Relaxed surfaces of YNbN2 (R-3m)

Miller indices refer to the conventional cell with roughly a = 3.2 Å, c = 16.2 Å. A slab's termination, or an adsorbate's site, needn't be the most stable one. Unless it was free, the lattice is the bulk crystal's, which may come from another functional.

A (10-14) slab (8 N, 4 Nb and 4 Y atoms), relaxed in RPBE:
16
Lattice="3.2728 0 0 0 6.6023 0 0 0 22.4196" pbc="T T F"
Y 1.636 1.706 7.636
N 0 6.559 7.621
N 0 3.531 7.678
Nb 1.636 5.094 7.945
Nb 0 6.592 9.914
N 1.636 1.54 10.024
N 1.636 5.046 10.007
Y 0 3.257 10.083
Y 1.636 5.081 12.337
N 0 0.195 12.395
N 0 3.292 12.413
Nb 1.636 1.745 12.506
Nb 0 3.244 14.475
N 1.636 4.806 14.741
Y 0 0.029 14.783
N 1.636 1.778 14.799

A (10-14) slab with O added as an adsorbate (16 N, 8 Nb, 1 O and 8 Y atoms), relaxed in RPBE with the first 16 atoms held:
33
Lattice="6.5455 0 0 0 6.6023 0 0 0 22.4196" pbc="T T F"
Y 1.636 1.706 6.386
Y 4.909 1.706 6.386
N 0 3.531 6.428
N 3.273 3.531 6.428
N 0 6.559 6.371
N 3.273 6.559 6.371
Nb 1.636 5.094 6.695
Nb 4.909 5.094 6.695
Nb 0 6.592 8.664
Nb 3.273 6.592 8.664
N 1.636 1.54 8.774
N 4.909 1.54 8.774
Y 0 3.257 8.833
Y 3.273 3.257 8.833
N 1.636 5.046 8.757
N 4.909 5.046 8.757
N 0 0.181 11.115
N 3.273 3.317 11.142
Y 1.62 5.034 11.113
Y 4.925 5.034 11.113
N 3.272 0.178 11.208
Nb 1.695 1.727 11.245
Nb 4.852 1.727 11.245
N 6.545 3.189 11.181
Nb 3.275 3.199 13.209
N 1.668 1.785 13.431
N 4.877 1.782 13.43
Y 0 0.137 13.49
N 1.613 4.862 13.511
N 4.931 4.862 13.511
Y 3.272 6.548 13.618
Nb 6.544 3.449 13.855
O 0 3.307 15.587

A (10-14) slab with O added as an adsorbate (16 N, 8 Nb, 1 O and 8 Y atoms), relaxed in RPBE with the first 16 atoms held:
33
Lattice="6.5455 0 0 0 6.6023 0 0 0 22.4196" pbc="T T F"
Y 1.636 1.706 6.386
Y 4.909 1.706 6.386
N 0 3.531 6.428
N 3.273 3.531 6.428
N 0 6.559 6.371
N 3.273 6.559 6.371
Nb 1.636 5.094 6.695
Nb 4.909 5.094 6.695
Nb 0 6.592 8.664
Nb 3.273 6.592 8.664
N 1.636 1.54 8.774
N 4.909 1.54 8.774
Y 0 3.257 8.833
Y 3.273 3.257 8.833
N 1.636 5.046 8.757
N 4.909 5.046 8.757
N 0.004 0.072 11.121
N 3.258 0.148 11.09
Nb 1.542 1.527 11.082
N 0.021 3.254 11.133
Y 1.641 5.025 11.106
Y 4.909 5.086 11.121
Nb 5.039 1.641 11.201
N 3.304 3.192 11.204
N 1.616 1.728 13.193
Nb 6.468 3.049 13.155
Nb 3.288 3.224 13.189
N 1.736 4.564 13.361
N 4.919 1.608 13.503
N 4.88 4.614 13.536
Y 3.201 6.533 13.9
Y 0.134 6.424 13.969
O 1.668 6.576 15.327

A (10-14) slab (16 N, 8 Nb and 8 Y atoms), relaxed in RPBE with the first 16 atoms held:
32
Lattice="6.5455 0 0 0 6.6023 0 0 0 22.4196" pbc="T T F"
Y 1.636 1.706 6.386
Y 4.909 1.706 6.386
N 0 3.531 6.428
N 3.273 3.531 6.428
N 0 6.559 6.371
N 3.273 6.559 6.371
Nb 1.636 5.094 6.695
Nb 4.909 5.094 6.695
Nb 0 6.592 8.664
Nb 3.273 6.592 8.664
N 1.636 1.54 8.774
N 4.909 1.54 8.774
Y 0 3.257 8.833
Y 3.273 3.257 8.833
N 1.636 5.046 8.757
N 4.909 5.046 8.757
N 0 0.197 11.147
N 3.273 0.197 11.146
Y 1.637 5.081 11.088
Y 4.909 5.081 11.088
N 0 3.293 11.162
N 3.273 3.293 11.162
Nb 1.637 1.749 11.264
Nb 4.909 1.749 11.264
Nb 3.273 3.243 13.227
Nb 6.544 3.239 13.227
Y 0 0.027 13.537
Y 3.273 0.03 13.537
N 1.637 4.805 13.494
N 4.909 4.805 13.494
N 1.635 1.776 13.555
N 4.91 1.776 13.556
